Relaxed crystal structures

Li2PbF6 (P-31m), relaxed in HSE06:
{"group": "P-31m", "cell": {"a": 5.038, "c": 4.689}, "sites": [["Pb", "1a", 0, 0, 0], ["Li", "2d", "1/3", "2/3", 0.5], ["F", "6k", 0.333, 0, 0.2594]]}

Pb2ZnF6 (Cmce), relaxed in HSE06:
{"group": "Cmce", "cell": {"a": 16.218, "b": 5.572, "c": 5.57}, "sites": [["Zn", "4a", 0, 0, 0], ["Pb", "8d", 0.3444, 0, 0], ["F", "8d", 0.1234, 0, 0], ["F", "8f", 0, 0.316, 0.184], ["F", "8e", 0.25, 0.2487, 0.25]]}

Pb2ZnF6 (P21/c), relaxed in HSE06:
{"group": "P2_1/c", "cell": {"a": 8.88, "b": 5.7, "c": 5.686, "beta": 111.01}, "sites": [["Zn", "2a", 0, 0, 0], ["Pb", "4e", 0.6865, 1.0005, 0.3858], ["F", "4e", 0.2304, 0.0933, 0.154], ["F", "4e", 0.9357, 0.2427, 0.22], ["F", "4e", 0.5102, 0.2439, 0.5282]]}

Pb2MgF6 (P21/c), relaxed in HSE06:
{"group": "P2_1/c", "cell": {"a": 8.826, "b": 5.605, "c": 5.582, "beta": 110.5}, "sites": [["Mg", "2a", 0, 0, 0], ["Pb", "4e", 0.688, 0.9952, 0.3789], ["F", "4e", 0.2318, 0.0771, 0.1437], ["F", "4e", 0.953, 0.2497, 0.2245], ["F", "4e", 0.5059, 0.2469, 0.5171]]}

Ba2ZnF6 (Cmce), relaxed in HSE06:
{"group": "Cmce", "cell": {"a": 16.342, "b": 5.817, "c": 5.817}, "sites": [["Zn", "4a", 0, 0, 0], ["Ba", "8d", 0.3478, 0, 0], ["F", "8d", 0.1184, 0, 0], ["F", "8f", 0, 0.3074, 0.1926], ["F", "8e", 0.25, 0.2484, 0.25]]}

Pb2CdF6 (Immm), relaxed in HSE06:
{"group": "Immm", "cell": {"a": 4.128, "b": 12.177, "c": 5.753}, "sites": [["Cd", "2a", 0, 0, 0], ["Pb", "4g", 0, 0.3385, 0], ["F", "4j", 0.5, 0, 0.2356], ["F", "8l", 0, 0.1533, 0.2411]]}

SrPb2F6 (P-62m), relaxed in HSE06:
{"group": "P-62m", "cell": {"a": 6.509, "c": 3.773}, "sites": [["Sr", "1a", 0, 0, 0], ["Pb", "2d", "1/3", "2/3", 0.5], ["F", "3f", 0.5929, 0, 0], ["F", "3g", 0.2538, 0, 0.5]]}

Pb2ZnF6 (Aea2), relaxed in HSE06:
{"group": "Aea2", "cell": {"a": 5.719, "b": 16.504, "c": 5.7}, "sites": [["Zn", "4a", 0, 0, 0], ["Pb", "8b", 0.9972, 0.3429, 0.9401], ["F", "8b", 0.0868, 0.1163, 0.0289], ["F", "8b", 0.2462, 0.9697, 0.2637], ["F", "8b", 0.2434, 0.2551, 0.2314]]}

Pb2ZnF6 (C2/c), relaxed in HSE06:
{"group": "C2/c", "cell": {"a": 16.686, "b": 5.659, "c": 5.615, "beta": 88.19}, "sites": [["Zn", "4c", 0.25, 0.25, 0], ["Pb", "8f", 0.5926, 0.2537, -0.0246], ["F", "8f", 0.3651, 0.3403, -0.0387], ["F", "8f", 0.2191, 0.5344, 0.2216], ["F", "4e", 0, -0.0104, 0.25], ["F", "4e", 0, 0.4928, 0.25]]}

Pb2MgF6 (C2/c), relaxed in HSE06:
{"group": "C2/c", "cell": {"a": 16.581, "b": 5.584, "c": 5.555, "beta": 88.26}, "sites": [["Mg", "4c", 0.25, 0.25, 0], ["Pb", "8f", 0.5939, 0.2545, -0.0263], ["F", "8f", 0.3656, 0.3276, -0.0273], ["F", "8f", 0.2263, 0.5165, 0.236], ["F", "4e", 0, -0.0062, 0.25], ["F", "4e", 0, 0.4936, 0.25]]}

Pb2BeF6 (C2/c), relaxed in HSE06:
{"group": "C2/c", "cell": {"a": 14.35, "b": 4.466, "c": 8.57, "beta": 105.96}, "sites": [["Pb", "8f", 0.1521, 0.5077, 0.0852], ["Be", "4e", 0, 0.0284, 0.25], ["F", "8f", 0.2469, 0.9552, 0.1223], ["F", "8f", 0.9876, 0.2401, 0.1005], ["F", "8f", 0.0919, 0.8356, 0.2737]]}

Pb2MgF6 (Aea2), relaxed in HSE06:
{"group": "Aea2", "cell": {"a": 5.612, "b": 16.488, "c": 5.599}, "sites": [["Mg", "4a", 0, 0, 0], ["Pb", "8b", 0.9935, 0.3439, 0.9451], ["F", "8b", 0.0727, 0.1164, 0.0174], ["F", "8b", 0.2462, 0.9778, 0.258], ["F", "8b", 0.2492, 0.2526, 0.2285]]}

Pb2MgF6 (P42/mnm), relaxed in HSE06:
{"group": "P4_2/mnm", "cell": {"a": 5.307, "c": 10.822}, "sites": [["Pb", "4e", 0, 0, 0.3353], ["Mg", "2a", 0, 0, 0], ["F", "4f", 0.2712, 0.2712, 0], ["F", "8j", 0.3222, 0.3222, 0.3598]]}
